Relaxed structures: V3Nb on amorphous HfSiO4

The learned potential PET-MAD made the oxide and the electrode by melting and quenching. DFT then relaxed the atoms toward forces of 0.1 eV/Å.

A periodic stack of oxide and electrode (Hf19Nb21O76Si19V61), relaxed in r2SCAN:
196
Lattice="10.5 0 0 0 10.5 0 0 0 26.6885" pbc="T T T"
Hf 3.89 7.724 0.093
O 0.959 0.679 0.54
O 6.875 2.136 0.472
O 7.629 7.105 0.536
Si 9.997 1.441 0.614
O 2.28 8.909 0.613
O 5.552 8.994 0.959
Hf 9.725 8.028 1.109
Hf 5.719 0.738 1.315
O 0.139 6.307 1.325
O 6.188 4.672 1.476
O 4.191 6.408 1.525
Si 6.819 8.139 1.534
O 3.476 3.811 1.62
O 3.715 0.735 1.797
O 8.067 9.145 1.761
Si 4.625 4.925 1.965
O 9.382 1.623 2.111
Hf 1.93 10.046 2.223
O 8.993 4.426 2.279
Hf 7.473 3.117 2.359
O 10.461 9.46 2.425
O 5.468 2.363 2.591
Si 10.015 5.608 2.655
O 7.077 0.709 2.813
Hf 3.629 2.413 3.049
O 6.514 7.432 2.957
O 9.101 6.985 3.06
O 2.533 8.515 3.297
Hf 8.792 10.43 3.386
O 4.5 4.712 3.629
O 2.119 0.932 3.78
O 0.601 5.421 3.814
Si 7.794 7.386 3.984
O 7.248 3.643 4.276
O 8.029 8.861 4.584
O 4.196 7.066 4.821
Si 3.031 8.219 4.807
O 7.631 6.199 5.019
O 9.332 0.73 5.145
Si 4.294 5.466 5.058
O 3.916 1.936 5.152
Si 2.899 0.663 5.263
O 3.601 9.69 5.257
Si 7.178 4.711 5.465
Hf 1.109 5.723 5.748
O 2.983 4.886 5.803
O 1.83 7.701 5.786
O 10.475 3.852 5.946
O 5.599 4.99 5.945
O 1.68 0.775 6.32
Hf 10.437 1.778 6.45
O 8.02 4.316 6.777
O 9.964 6.225 6.825
V 6.923 9.377 6.914
V 8.533 10.224 7.014
Si 9.618 4.537 7.32
Nb 4.347 2.003 7.546
O 9.75 2.906 7.997
V 1.891 8.564 7.98
V 6.502 1.478 8.245
V 2.785 4.352 8.178
Nb 5.181 5.403 8.192
V 2.361 0.601 8.327
Nb 8.853 7.416 8.419
V 4.555 9.717 8.367
V 0.649 5.885 8.741
V 6.232 7.558 8.794
V 8.976 1.573 9.09
V 3.459 7.28 9.246
Nb 10.28 9.685 9.227
V 0.535 3.523 9.381
V 7.218 9.941 9.45
Nb 7.83 4.877 9.611
V 5.003 3.521 9.689
V 2.792 2.359 10.011
V 4.789 0.817 10.215
V 1.018 7.638 10.253
V 2.671 9.702 10.425
V 7.102 2.19 10.663
Nb 2.693 5.244 10.668
V 5.238 8.714 10.67
V 0.81 1.224 10.767
V 5.478 6.074 10.843
V 9.977 5.528 10.938
Nb 8.128 7.768 11.009
V 9.476 3.075 11.339
Nb 8.899 0.35 11.477
V 3.381 7.602 11.935
V 0.455 9.398 12.11
V 6.415 10.496 12.129
Nb 4.962 2.756 12.172
V 1.572 3.402 12.187
V 2.704 1.051 12.445
V 7.256 4.884 12.355
V 6.023 7.571 12.775
Nb 0.986 6.997 12.914
V 4.368 9.669 13.032
V 4.414 5.241 13.079
Nb 9.921 4.393 13.473
V 8.257 9.737 13.536
Nb 7.852 2.233 13.579
Nb 8.71 7.092 13.594
Nb 0.227 1.389 13.654
V 2.239 9.401 13.776
V 2.065 5.305 14.188
V 3.366 2.826 14.281
V 4.086 7.389 14.507
Nb 5.545 0.925 14.624
V 5.858 3.688 14.648
V 6.267 6.191 14.805
V 6.509 8.847 15.029
Nb 10.35 9.155 15.05
V 8.095 4.729 15.175
V 1.261 3.401 15.342
V 2.567 0.827 15.443
V 10.224 6.133 15.544
V 1.888 7.482 15.575
V 8.434 0.38 15.697
V 9.559 3.18 16.006
Nb 3.865 4.988 15.996
V 4.095 9.417 16.044
V 8.071 7.535 16.405
V 0.258 1.242 16.524
V 4.749 2.184 16.718
Nb 7.266 2.347 16.688
V 5.206 7.399 16.944
V 1.278 5.274 17.057
V 1.775 9.742 17.073
Nb 6.315 4.979 17.27
V 2.522 2.549 17.354
Nb 6.434 10.189 17.43
V 0.033 7.832 17.586
V 2.894 7.47 17.662
V 9.535 9.455 17.651
O 7.03 6.924 18.065
Nb 4.061 0.104 18.321
V 3.227 5.058 18.654
V 4.675 3.537 18.795
Si 7.212 7.574 19.533
O 7.366 9.228 19.496
O 8.471 6.956 20.352
O 5.902 7.269 20.416
O 4.83 10.432 20.542
O 2.844 5.818 20.571
O 5.741 3.798 20.68
Hf 4.871 5.658 20.845
O 0.009 8.617 20.815
O 0.228 6.01 21.117
Si 9.764 7.271 21.248
Hf 6.775 10.007 21.279
O 7.117 1.467 21.394
Si 1.649 5.444 21.628
Si 3.769 0.305 21.731
O 1.518 3.869 21.735
O 2.446 9.912 21.652
Si 6.647 3.013 21.78
O 3.385 1.845 21.941
O 0.463 1.3 22.037
O 8.161 3.567 21.983
Hf 0.578 9.786 22.307
Hf 9.082 1.836 22.503
O 6.991 8.531 22.56
O 4.681 5.583 22.786
O 9.458 7.53 22.906
Hf 1.891 2.518 23.074
O 1.939 6.062 23.117
O 4.736 10.431 23.08
O 5.933 2.844 23.221
Si 7.992 7.935 23.65
O 10.227 2.932 23.938
O 1.387 8.668 23.867
O 8.016 1.279 24.281
O 10.411 0.121 24.384
O 2.757 3.691 24.4
O 7.586 6.583 24.397
O 2.625 0.829 24.482
Hf 3.85 5.278 24.493
Si 4.141 0.154 24.587
Hf 0.861 6.82 24.657
O 8.208 9.088 24.797
Si 8.886 0.044 24.938
Hf 6.44 2.537 25.104
Si 9.697 3.764 25.237
O 10.282 5.257 25.216
O 3.697 9.283 25.322
O 8.038 3.946 25.362
O 5.409 4.234 25.461
Hf 1.55 9.831 25.545
O 5.18 0.934 25.587
O 2.573 6.58 25.641
O 5.176 6.728 25.617
Hf 6.842 5.662 25.95
O 0.095 8.276 26.026
O 9.002 0.377 26.524
O 10.087 2.868 26.549

A periodic stack of oxide and electrode (Hf19Nb21O76Si19V61), relaxed in r2SCAN:
196
Lattice="10.5 0 0 0 10.5 0 0 0 26.7725" pbc="T T T"
Hf 9.722 4.315 0.044
O 1.221 4.2 0.215
O 1.579 7.267 0.294
O 2.16 10.359 0.299
O 4.848 0.471 0.353
O 8.656 0.704 0.432
O 3.711 5.09 0.368
O 3.243 2.478 0.691
Si 2.645 4.007 0.908
O 7.294 8.338 0.874
Hf 0.925 9.105 1.133
Hf 5.569 9.133 1.105
O 9.711 2.786 1.562
Hf 8.451 6.921 1.581
Si 9.421 1.221 1.778
O 5.854 3.383 1.86
Hf 4.798 1.765 1.957
O 9.379 5.094 2.025
O 0.22 0.347 2.114
O 6.789 5.929 2.171
O 6.251 0.284 2.397
O 2.609 4.122 2.516
O 9.842 8.226 2.461
O 4.735 8.392 2.735
O 2.173 9.132 2.848
Si 6.337 4.565 2.887
O 8.491 1.346 3.163
Hf 9.439 3.719 3.548
O 3.692 1.498 3.554
Si 7.27 0.316 3.686
Si 3.462 8.56 3.684
O 0.901 2.456 3.828
O 7.543 3.951 3.759
Si 1.797 3.834 3.86
O 5.088 4.753 3.92
O 8.041 9.418 3.922
O 0.638 4.965 4.036
Si 9.538 8.758 4.024
Hf 1.695 0.448 4.096
O 3.077 7.184 4.484
O 0.14 9.783 4.607
O 9.382 7.371 4.825
O 3.555 9.764 4.755
O 6.353 0.749 4.916
O 2.824 3.932 5.092
Si 4.407 4.285 5.283
Hf 4.473 0.962 5.641
O 9.402 4.184 5.736
Hf 10.316 5.939 5.789
O 2.293 1.12 5.875
O 5.02 2.993 6.022
Si 3.191 6.745 6.039
O 4.359 5.591 6.261
O 1.758 6.162 6.547
O 3.912 7.877 6.915
O 4.235 10.349 7.345
Nb 2.099 0.811 7.927
V 5.398 2.959 8.022
Nb 1.539 4.037 7.953
Nb 9.409 4.047 7.995
Si 3.617 8.957 8.227
Nb 5.404 6.69 8.288
Nb 0.208 6.615 8.543
V 8.043 6.901 8.547
V 4.881 0.973 8.786
Nb 7.697 1.584 8.756
V 9.531 9.47 9.085
V 7.049 4.486 9.263
V 6.826 8.987 9.393
V 1.511 9.118 9.407
Nb 0.162 1.674 9.514
Nb 3.092 2.947 9.681
V 4.809 5.069 10.167
V 2.595 6.168 10.207
V 8.762 5.623 10.447
V 4.426 8.193 10.395
V 0.775 4.459 10.498
V 6.274 2.557 10.553
V 2.843 0.149 10.744
V 5.735 0.083 10.839
V 6.52 6.793 10.767
V 0.442 7.224 10.821
V 8.356 0.252 10.911
V 8.667 8.177 11.042
Nb 8.949 3.023 11.211
V 0.28 10.022 11.415
V 1.477 2.102 11.695
V 4.394 1.866 11.855
V 2.32 8.255 11.935
V 6.491 4.53 12.134
V 6.443 9.016 12.313
Nb 3.366 4.219 12.352
V 9.592 5.34 12.491
V 4.504 6.76 12.52
V 1.601 5.813 12.738
V 3.895 9.435 12.843
Nb 7.343 1.412 13.122
V 0.042 7.714 13.173
V 8.976 9.562 13.203
V 10.068 1.456 13.281
Nb 7.601 6.925 13.376
V 2.91 1.649 13.601
V 0.541 3.606 13.631
V 1.164 9.954 13.782
V 5.345 3.114 13.989
V 5.354 0.36 14.075
Nb 7.92 4.075 14.345
V 5.309 5.56 14.554
Nb 2.46 7.424 14.692
Nb 5.299 8.112 15.004
V 10.31 5.519 15.105
V 7.42 9.528 15.13
Nb 2.829 4.396 15.179
V 3.329 10.106 15.301
V 9.889 8.042 15.508
V 9.555 0.089 15.609
Nb 1.482 1.752 15.705
V 6.873 1.837 15.845
V 9.454 2.512 15.806
V 4.266 1.95 15.883
V 7.592 6.348 15.921
V 1.327 9.517 16.412
V 5.671 4.228 16.555
V 0.632 4.241 16.905
V 3.773 5.972 16.945
V 1.309 6.766 16.942
V 5.525 10.209 16.855
V 8.327 3.978 17.119
V 3.472 8.436 17.254
V 7.686 8.37 17.268
V 7.954 0.55 17.492
V 5.605 7.037 17.521
V 3.196 3.266 17.593
V 10.491 1.221 17.796
Nb 3.089 0.559 17.861
Nb 9.631 6.483 17.97
Nb 5.526 2.23 18.232
Nb 10.167 9.268 18.16
V 7.266 5.398 18.328
O 0.23 1.371 19.899
O 0.54 9.345 20.115
O 9.762 6.555 20.319
O 4.806 2.867 20.437
O 10.055 3.891 20.384
O 7.497 4.994 20.427
O 2.046 2.761 20.837
Si 9.085 5.134 20.8
Si 10.472 0.158 21.04
Si 0.394 2.688 21.05
Si 3.531 2.314 21.315
Hf 5.746 4.458 21.359
Hf 0.285 7.868 21.529
O 9.218 9.608 21.527
O 3.614 0.74 21.652
O 4.475 5.852 21.659
O 2.283 8.238 21.904
O 9.946 1.6 22.01
O 1.082 0.014 22.307
O 1.145 5.959 22.344
O 9.19 5.16 22.437
O 3.836 3.206 22.674
O 0.641 3.406 22.817
Hf 3.074 6.606 22.812
O 6.82 0.092 22.979
Hf 3.02 9.891 22.95
O 6.503 4.228 23.139
Si 0.126 4.928 23.164
O 7.112 7.682 23.212
Hf 8.326 9.273 23.224
O 4.428 8.211 23.442
O 10.016 7.985 23.454
Hf 0.505 1.483 23.879
Si 3.448 3.532 24.226
Si 5.853 7.855 24.205
O 4.503 0.428 24.346
O 3.201 5.136 24.302
Si 6.114 0.241 24.411
O 1.959 0.129 24.491
O 9.284 0.18 24.466
O 2.13 7.431 24.552
O 2.253 2.551 24.739
O 0.027 5.239 24.732
Hf 6.249 4.507 25.037
O 5.594 6.468 25.04
O 6.346 9.211 25.073
O 4.733 3.194 25.165
O 7.042 1.292 25.277
O 9.776 2.343 25.424
Hf 0.208 7.345 25.373
Si 8.639 1.161 25.647
Hf 3.224 0.988 25.98
O 7.819 4.117 26.052
Hf 3.264 6.733 26.131
O 10.215 8.945 26.337
O 9.323 6.378 26.629
O 4.311 8.222 26.669

A periodic stack of oxide and electrode (Hf19Nb21O76Si19V61), relaxed in r2SCAN:
196
Lattice="10.5 0 0 0 10.5 0 0 0 25.6796" pbc="T T T"
O 5.334 9.677 0.16
Hf 1.147 2.553 0.336
O 3.495 5.636 0.384
Hf 10.049 6.545 0.473
O 9.694 2.339 0.591
O 1.025 7.915 0.652
Si 1.966 9.214 0.67
O 7.835 9.838 0.806
O 1.177 0.028 1.332
O 5.403 7.418 1.542
Si 4.896 8.964 1.548
O 8.728 7.357 1.556
O 3.282 8.992 1.625
O 0.116 5.194 1.842
O 2.206 2.711 2.034
O 7.506 3.207 2.015
Hf 4.327 5.925 2.059
O 4.708 3.715 2.256
Hf 8.088 8.918 2.609
O 5.74 9.529 2.821
Si 0.579 0.01 2.889
Si 6.239 3.691 2.886
Si 3.471 2.736 2.96
O 9.956 9.381 3.05
O 10.41 1.439 3.229
O 6.266 5.31 3.198
O 4.248 1.398 3.3
Si 10.344 5.366 3.398
O 3.091 6.625 3.392
O 7.702 0.393 3.641
Hf 8.652 2.083 3.717
O 8.778 5.164 3.761
O 1.873 10.276 3.839
O 0.486 6.749 3.98
O 7.515 7.538 4.095
O 6.387 2.741 4.179
O 0.557 4.141 4.201
Hf 5.666 0.448 4.316
O 3.15 3.587 4.322
Si 7.443 5.965 4.276
Si 2.003 6.9 4.539
Si 1.86 4.126 5.145
Si 2.564 9.84 5.229
O 4.179 9.951 5.319
O 2.142 8.247 5.407
O 8.715 2.37 5.631
O 2.164 5.677 5.647
O 7.057 5.224 5.668
O 6.434 0.887 6.141
O 1.985 0.283 6.418
Hf 6.722 3.05 6.358
O 1.603 3.272 6.46
O 4.764 2.841 7.055
Hf 2.936 1.967 7.457
V 7.163 5.768 7.604
Nb 0.815 7.268 7.647
Nb 9.092 8.732 7.616
Nb 9.209 1.764 7.656
V 7.135 0.43 7.876
Nb 4.773 9.636 8.132
V 2.669 5.361 8.235
Nb 1.045 10.027 8.192
Nb 0.407 3.816 8.261
Nb 4.837 6.885 8.326
V 4.921 4.264 8.459
V 7.561 3.692 8.765
V 5.401 1.831 9.012
V 7.215 8.095 9.043
V 9.068 6.13 9.088
V 2.654 8.049 9.459
V 0.703 1.637 9.663
V 3.407 0.351 9.779
V 3.139 3.219 9.942
V 1.138 5.788 9.944
V 9.115 10.09 10.039
V 10.327 8.109 10.099
V 6.54 5.789 10.204
V 7.729 1.503 10.295
Nb 9.13 3.712 10.54
V 3.735 5.652 10.657
Nb 6.228 10.015 10.671
V 4.849 7.917 10.794
V 1.257 9.934 10.912
V 5.847 3.618 10.96
V 1.116 3.574 11.364
V 9.958 6.058 11.682
V 2.365 1.432 11.773
V 5.073 1.56 11.768
Nb 7.951 7.742 11.764
V 1.814 7.771 11.821
V 10.155 1.336 12.01
V 3.781 9.856 12.238
V 5.276 5.726 12.63
V 9.936 9.267 12.655
V 7.717 2.187 12.783
Nb 3.611 3.586 12.801
Nb 7.643 4.895 12.762
V 7.873 10.422 12.825
Nb 2.024 5.5 12.972
V 9.998 3.879 13.175
V 6 8.07 13.303
V 3.772 7.752 13.437
V 1.538 10.161 13.551
V 0.2 7.163 13.736
V 1.383 2.411 13.909
V 3.589 1.25 14.141
V 5.684 10.439 14.053
Nb 5.815 3.034 14.303
V 9.755 1.061 14.514
V 8.87 6.152 14.779
Nb 8.132 8.817 15.009
V 8.584 3.641 15.052
Nb 4.062 5.532 15.246
V 6.644 5.87 15.168
V 2.196 7.392 15.342
V 0.395 9.285 15.391
V 3.476 9.587 15.431
Nb 0.955 4.597 15.483
Nb 7.476 1.131 15.696
V 5.34 7.872 15.756
V 3.564 3.206 15.982
V 1.546 1.143 16.063
V 4.89 1.329 16.482
V 10.388 7.129 16.455
V 9.884 2.565 16.744
Nb 7.035 3.845 16.932
V 9.397 10.449 16.944
V 5.707 9.855 17.044
Nb 7.591 7.103 17.209
V 2.282 5.855 17.332
V 1.684 8.955 17.346
V 9.682 5.219 17.433
V 3.079 0.252 17.66
V 1.748 3.055 17.769
Nb 5.236 5.5 17.824
V 3.845 7.746 17.757
O 1.991 4.679 18.809
Si 0.94 6.834 19.038
O 6.213 9.692 19.029
O 0.551 8.491 19.116
O 8.79 9.713 19.331
O 7.592 7.401 19.443
O 10.159 5.782 19.498
Si 4.51 9.863 19.514
O 2.8 10.494 19.628
Hf 8.075 5.411 19.717
O 6.065 4.982 19.772
O 4.191 8.223 19.846
Si 7.42 8.964 19.804
O 1.84 2.532 19.923
Si 10.174 9.406 20.151
O 0.321 0.358 20.282
Si 1.788 0.992 20.359
O 1.675 6.714 20.615
Hf 1.564 4.468 20.771
O 4.819 0.085 20.985
O 3.5 5.048 21.017
O 8.518 4.003 21.25
O 7.116 9.188 21.376
Hf 3.624 7.227 21.55
O 9.989 8.559 21.495
O 8.202 1.216 21.622
Hf 5.293 4.432 21.555
O 5.98 2.628 21.737
O 2.146 0.992 22.003
O 10.493 2.507 21.954
Si 8.851 2.599 22.003
Hf 6.31 0.73 22.145
O 0.222 5.366 22.142
O 2.232 8.755 22.117
O 5.378 6.374 22.223
O 7.906 6.399 22.269
Hf 0.744 7.351 22.507
O 2.165 3.527 22.665
Si 1.311 2.174 22.847
Hf 6.631 7.865 22.855
O 4.684 8.646 22.864
Hf 9.071 5.219 23.239
O 2.527 6.437 23.224
Hf 3.334 10.055 23.195
O 4.628 1.198 23.564
O 8.561 3.119 23.565
O 4.702 4.038 23.607
O 6.965 10.207 23.823
O 10.064 6.886 24.082
O 1.088 1.542 24.273
Hf 2.85 4.807 24.381
Si 4.75 2.593 24.456
O 7.026 7.899 24.768
O 2.475 9.624 24.872
O 1.059 4.324 25.126
O 6.165 2.581 25.245
O 3.338 2.81 25.245
O 8.615 5.05 25.297
Si 6.868 9.458 25.266
Hf 8.083 3.17 25.615

A periodic stack of oxide and electrode (Hf19Nb21O76Si19V61), relaxed in r2SCAN:
196
Lattice="10.5 0 0 0 10.5 0 0 0 26.3335" pbc="T T T"
O 8.728 2.141 0.099
Hf 4.238 2.021 0.173
Si 10.342 2.058 0.179
O 0.297 0.487 0.257
O 9.165 6.645 0.261
O 3.289 10.485 0.358
O 6.108 2.268 0.668
O 1.325 5.223 0.696
O 6.678 7.511 1.018
Si 7.588 2.773 1.074
O 7.736 4.362 1.098
Hf 0.373 6.931 1.075
O 9.595 8.891 1.188
O 0.339 2.773 1.57
O 1.5 9.014 1.617
Si 0.15 10.05 1.58
O 3.516 5.737 1.698
O 3.253 2.245 1.826
Si 3.03 9.674 1.779
O 4.22 8.641 1.928
Hf 2.219 3.877 1.97
Hf 7.984 6.069 2.034
O 7.999 2.147 2.582
O 9.921 6.178 2.713
O 10.359 0.406 2.861
O 6.577 10.382 2.998
O 2.912 0.027 3.147
Hf 5.744 8.534 3.222
Si 3.591 5.952 3.352
Hf 10.099 2.314 3.585
O 1.077 3.906 3.638
O 7.19 5.124 3.609
O 7.689 7.762 3.572
Si 7.1 1.236 3.695
O 3.516 4.348 3.703
O 2.098 6.531 3.76
O 4.862 6.785 3.808
O 6.004 2.17 4.353
O 9.322 4.019 4.588
Hf 0.436 5.832 4.676
O 4.701 9.34 4.747
Si 3.447 10.372 4.665
O 8.35 0.999 4.78
O 10.158 8.027 4.858
O 0.863 1.833 5.011
Si 7.927 4.773 4.976
Si 8.554 7.838 4.967
Hf 2.433 3.18 5.164
O 3.668 1.336 5.351
O 8.545 6.253 5.571
O 2.376 9.621 5.672
O 7.915 8.99 5.927
O 7.149 3.944 6.128
Si 8.205 0.176 6.334
Hf 5.562 2.46 6.334
O 3.984 3.781 6.448
O 9.908 0.036 6.484
O 6.495 0.517 6.496
O 0.929 6.645 6.559
Hf 0.651 8.889 6.684
V 3.809 8.529 6.804
Nb 0.379 1.946 7.061
V 2.988 0.504 7.265
V 1.264 4.807 7.365
V 5.291 9.914 7.659
Nb 8.25 3.298 7.929
V 2.787 2.975 8.026
Nb 9.768 6.183 8.084
Nb 4.109 5.135 8.174
V 2.238 7.049 8.189
V 7.032 1.12 8.5
Nb 7.905 8.577 8.63
V 9.438 0.526 8.656
V 4.301 1.36 9.096
V 4.834 7.718 9.14
V 0.247 3.408 9.248
Nb 6.855 6.108 9.188
V 3.154 9.302 9.295
Nb 1.491 0.816 9.428
V 0.26 8.568 9.38
V 5.805 3.594 9.487
V 1.502 5.674 9.872
V 5.747 9.876 10.141
V 8.958 4.623 10.202
Nb 2.834 3.331 10.572
V 8.138 2.221 10.661
V 8.35 10.117 10.724
V 4.266 5.894 10.759
Nb 9.44 7.305 10.819
V 2.145 7.758 10.985
V 5.751 1.912 11.178
V 0 2.04 11.335
V 6.765 7.766 11.329
Nb 6.821 4.767 11.635
Nb 3.405 0.414 11.67
V 0.522 4.83 11.865
Nb 0.483 9.973 11.935
V 4.495 8.181 12.073
V 6.253 10.364 12.507
V 4.3 3.81 12.666
V 9.161 3.552 12.786
V 2.647 5.883 12.844
V 8.694 6.253 12.938
V 8.675 0.89 13.076
V 1.879 3.034 13.081
V 0.444 7.307 13.13
V 8.713 8.926 13.184
V 6.83 2.7 13.397
V 2.353 8.691 13.431
V 5.39 5.754 13.454
V 4.375 1.795 13.899
V 2.163 0.666 14.227
Nb 6.6 8.093 14.171
V 4.38 9.945 14.251
V 0.073 1.812 14.354
Nb 0.185 4.747 14.634
V 0.298 9.45 14.649
V 7.69 5.074 14.771
V 6.552 0.49 14.926
Nb 3.989 7.382 14.869
V 3.305 4.822 15.123
V 9.191 7.448 15.3
V 8.392 2.792 15.394
V 5.53 3.324 15.404
V 1.334 6.962 15.573
V 2.17 2.8 15.707
Nb 8.955 0.089 15.934
V 2.538 9.29 16.133
V 3.971 1.101 16.436
Nb 5.899 6.129 16.375
V 1.045 0.646 16.649
V 9.315 5.471 16.698
V 5.313 9.157 16.693
V 10.15 2.912 16.892
V 7.173 8.95 16.899
V 1.488 4.804 17.105
V 0.145 8.6 17.09
Nb 6.536 1.414 17.279
Nb 7.107 4.055 17.51
Nb 3.328 6.551 17.459
Nb 4.187 3.795 17.667
V 1.681 2.767 18.397
O 10.173 8.307 19.11
O 3.427 2.607 19.172
O 6.289 1.202 19.555
O 7.814 9.603 19.682
Si 6.038 2.9 19.77
Si 9.316 9.322 20.133
O 1.237 3.175 20.358
O 0.145 5.841 20.363
Si 0.258 7.405 20.43
O 7.37 3.561 20.499
Si 6.612 10.408 20.471
O 5.344 9.396 20.591
O 10.23 10.465 20.744
O 1.496 8.211 21.018
Hf 3.083 2.623 21.16
O 5.122 2.867 21.223
O 9.387 8.04 21.294
O 2.785 0.682 21.471
O 2.87 4.949 21.564
Hf 0.759 4.524 21.762
O 4.204 7.297 21.769
Si 5.318 8.455 21.918
Hf 1.308 10.068 21.93
O 7.094 0.294 21.955
O 6.781 7.854 22.151
Hf 6.827 3.96 22.393
Si 3.898 5.842 22.428
O 10.078 3.264 22.791
O 5.25 5.109 22.826
O 8.216 5.32 22.791
O 2.027 3.035 22.993
Hf 8.4 7.204 23.012
O 0.576 6.378 23.108
O 4.962 9.449 23.201
O 0.644 0.762 23.395
Si 0.652 2.361 23.61
O 2.1 8.786 23.62
O 6.839 2.534 23.736
Hf 6.417 0.652 23.797
O 3.069 6.253 23.86
Si 1.644 7.207 23.963
O 9.488 8.362 24.293
O 4.545 0.913 24.721
O 7.104 7.341 24.837
Hf 3.669 9.577 24.774
O 0.553 2.675 25.215
O 7.373 10.187 25.193
O 1.657 7.239 25.606
O 4.63 8.126 25.614
Hf 8.412 8.624 25.842
O 5.23 5.685 25.905
Si 5.902 7.121 25.921
O 3.316 3.699 25.989
Hf 3.237 5.652 26.006

A periodic stack of oxide and electrode (Hf19Nb21O76Si19V61), relaxed in r2SCAN:
196
Lattice="10.5 0 0 0 10.5 0 0 0 26.8016" pbc="T T T"
O 3.917 0.518 0.049
Hf 3.654 6.452 0.175
O 1.701 5.889 0.285
O 10.192 7.674 0.43
O 1.632 9.806 0.437
Hf 8.304 5.82 0.579
O 10.248 2.458 0.698
O 6.861 4.528 0.818
O 4.493 8.194 0.808
Si 5.554 3.631 1.063
O 4.127 4.532 1.3
O 9.385 10.41 1.545
O 7.415 7.119 1.903
Hf 7.892 9.05 1.923
Si 1.987 9.986 2.03
Hf 0.841 6.694 2.113
O 6.146 9.822 2.079
O 3.103 6.584 2.265
Si 4.822 8.881 2.302
O 5.679 2.763 2.397
O 9.535 5.744 2.419
Hf 9.939 1.687 2.51
O 1.569 0.949 2.599
Si 3.197 5 2.634
O 3.491 9.751 2.557
O 1.072 8.754 2.658
O 1.609 4.723 2.801
O 8.175 2.329 2.917
Si 6.833 2.96 3.541
O 5.237 7.965 3.583
O 8.737 8.358 3.726
O 7.039 4.557 3.807
O 3.984 4.439 3.895
Hf 7.873 6.342 3.951
O 10.206 0.231 4.098
O 0.249 2.88 4.081
O 0.784 6.83 4.198
Hf 0.046 8.846 4.572
Hf 1.45 1.347 4.73
Hf 0.427 4.85 4.692
O 6.393 2.116 4.839
O 3.28 1.897 5.132
O 2.028 9.795 5.222
O 9.205 5.699 5.315
Si 3.678 4.772 5.458
O 3.907 6.338 5.607
Hf 5.083 7.889 5.635
O 4.612 9.993 5.594
O 6.823 6.847 5.691
O 2.112 4.422 5.808
Hf 4.973 1.566 6.042
O 4.739 3.885 6.319
O 0.56 1.138 6.548
O 10.13 9.143 6.544
Si 3.137 9.818 6.457
V 6.402 4.994 7.229
O 3.614 8.4 7.205
O 3.476 0.58 7.528
Nb 9.522 5.874 7.461
Si 0.585 10.199 7.512
Nb 1.263 4.271 7.837
V 7.141 7.033 7.766
V 10.181 2.164 7.969
V 4.508 3.587 8.28
Nb 8.878 8.812 8.378
V 8.406 4.032 8.621
V 4.794 7.696 8.726
V 6.549 9.793 8.847
V 6.541 2.407 8.862
Nb 2.545 9.412 9.014
V 4.639 0.852 9.1
V 2.348 2.374 9.267
V 3.417 5.179 9.393
V 8.482 1.022 9.499
V 6.167 5.206 9.531
V 0.436 7.802 9.542
V 0.263 0.283 9.801
V 0.336 5.257 10.154
V 0.174 2.74 10.33
Nb 8.718 6.334 10.365
V 2.506 7.105 10.629
Nb 6.705 7.941 10.755
V 4.536 9.263 10.77
Nb 4.781 3.179 10.944
Nb 8.024 3.324 11.005
Nb 6.521 0.661 11.309
V 9.097 9.135 11.254
Nb 2.647 1.179 11.385
V 4.601 6.32 11.377
V 1.145 9.351 11.498
Nb 2.107 4.349 11.598
V 9.77 0.734 12.116
V 6.671 5.17 12.221
V 0.516 6.895 12.293
V 2.954 8.614 12.653
V 9.659 4.634 12.794
V 0.583 2.56 13.161
Nb 8.53 7.183 13.178
V 4.606 0.328 13.267
V 5.904 2.723 13.276
V 5.29 8.095 13.253
V 8.213 2.404 13.382
V 3.205 6.188 13.442
Nb 7.648 9.868 13.643
V 0.15 9.248 13.653
Nb 3.444 3.165 13.792
V 1.946 0.635 13.894
V 1.258 4.703 14.261
V 5.351 5.407 14.252
V 7.481 4.459 14.817
Nb 1.285 7.222 15.023
V 3.091 9.133 14.973
Nb 9.765 0.908 15.197
V 6.614 1.415 15.16
V 9.479 5.897 15.215
V 7.109 7.515 15.194
V 9.762 3.476 15.337
V 5.486 9.58 15.364
V 3.86 1.109 15.733
V 4.434 7.236 15.72
V 9.587 8.783 15.695
V 1.748 2.593 15.814
V 3.238 5.078 16.227
Nb 5.258 3.406 16.41
V 1.435 10.322 16.454
V 7.704 9.986 16.57
V 6.43 5.775 16.806
V 8.082 2.219 16.886
V 0.739 4.905 16.916
Nb 2.066 7.558 17.433
V 3.791 9.321 17.403
V 6.144 8.261 17.518
V 0.122 2.201 17.61
Nb 8.98 7.177 17.559
Nb 5.648 0.652 17.675
Nb 8.685 4.493 17.751
V 9.952 10.37 17.874
V 2.804 3.366 18.146
V 2.485 1.361 18.227
V 4.5 6.575 18.195
O 8.819 7.501 19.623
Hf 7.077 6.255 19.815
O 10.167 9.773 19.823
O 8.278 4.564 19.96
O 5.014 6.025 19.999
O 2.283 1.192 20.289
O 3.255 3.674 20.533
Hf 0.324 0.976 20.733
Si 9.445 8.573 20.664
O 9.854 2.627 21.066
Si 3.218 2.184 21.181
Si 9.219 4.1 21.234
O 4.687 1.59 21.384
O 10.406 5.171 21.41
Hf 3.779 5.463 21.417
O 2.17 6.485 21.468
O 8.328 9.34 21.543
O 7.162 7.048 21.647
O 10.457 7.813 21.649
Si 0.666 6.429 22.072
O 5.874 9.328 22.348
Si 7.239 8.456 22.396
O 0.46 0.049 22.538
O 2.435 2.168 22.623
O 8.276 4.154 22.559
Hf 5.681 0.692 22.79
O 7.286 1.739 22.909
O 4.989 6.077 22.888
O 3.455 4.319 23.436
Si 7.494 3.195 23.596
O 0.727 6.285 23.671
Si 2.44 3.116 23.939
O 6.021 3.836 23.906
O 7.783 8.433 23.929
Si 4.893 4.992 24.063
Si 0.857 10.199 24.058
O 0.96 3.539 24.314
O 2.458 10.097 24.31
O 4.939 0.892 24.588
O 0.242 8.796 24.81
O 8.316 2.98 24.96
O 0.092 0.729 25.157
O 3.082 2.55 25.3
O 5.59 8.76 25.285
Si 7.14 8.31 25.419
Hf 0.704 6.829 25.545
O 4.654 5.467 25.56
O 2.699 7.622 25.623
Hf 10.099 3.164 25.699
Hf 3.746 9.406 25.702
Si 4.338 1.705 25.873
O 7.4 6.804 25.935
O 9.834 5.152 26.116
O 8.03 9.228 26.505
O 5.357 2.72 26.562
Hf 10.171 9.785 26.585
